Relaxed crystal structures

Sc5Sn4 (Cmce), relaxed in r2SCAN:
{"group": "Cmce", "cell": {"a": 14.615, "b": 7.722, "c": 7.673}, "sites": [["Sc", "4a", 0, 0, 0], ["Sc", "16g", 0.1357, 0.1661, 0.3339], ["Sn", "8d", 0.2061, 0, 0], ["Sn", "8f", 0, 0.1378, 0.6375]]}

Sc5Ge4 (Cmce), relaxed in r2SCAN:
{"group": "Cmce", "cell": {"a": 13.78, "b": 7.237, "c": 7.212}, "sites": [["Sc", "4a", 0, 0, 0], ["Sc", "16g", 0.1374, 0.1698, 0.333], ["Ge", "8d", 0.2049, 0, 0], ["Ge", "8f", 0, 0.1314, 0.6322]]}

Y5Si4 (Cmce), relaxed in r2SCAN:
{"group": "Cmce", "cell": {"a": 14.694, "b": 7.626, "c": 7.637}, "sites": [["Y", "4a", 0, 0, 0], ["Y", "16g", 0.1394, 0.1743, 0.3302], ["Si", "8d", 0.2027, 0, 0], ["Si", "8f", 0, 0.1165, 0.6173]]}

Sc5Si4 (Cmce), relaxed in r2SCAN:
{"group": "Cmce", "cell": {"a": 13.697, "b": 7.143, "c": 7.116}, "sites": [["Sc", "4a", 0, 0, 0], ["Sc", "16g", 0.1376, 0.1737, 0.3287], ["Si", "8d", 0.2053, 0, 0], ["Si", "8f", 0, 0.1219, 0.6226]]}

Ac5Sn4 (Cmce), relaxed in r2SCAN:
{"group": "Cmce", "cell": {"a": 17.07, "b": 8.913, "c": 8.947}, "sites": [["Ac", "4a", 0, 0, 0], ["Ac", "16g", 0.1401, 0.1726, 0.332], ["Sn", "8d", 0.2026, 0, 0], ["Sn", "8f", 0, 0.1224, 0.6234]]}

Lu5Ge4 (Cmce), relaxed in r2SCAN:
{"group": "Cmce", "cell": {"a": 14.305, "b": 7.507, "c": 7.504}, "sites": [["Lu", "4a", 0, 0, 0], ["Lu", "16g", 0.1379, 0.1693, 0.3341], ["Ge", "8d", 0.2039, 0, 0], ["Ge", "8f", 0, 0.1317, 0.6325]]}

La5Sn4 (Cmce), relaxed in r2SCAN:
{"group": "Cmce", "cell": {"a": 16.426, "b": 8.602, "c": 8.631}, "sites": [["La", "4a", 0, 0, 0], ["La", "16g", 0.1399, 0.1747, 0.3298], ["Sn", "8d", 0.2039, 0, 0], ["Sn", "8f", 0, 0.123, 0.6241]]}
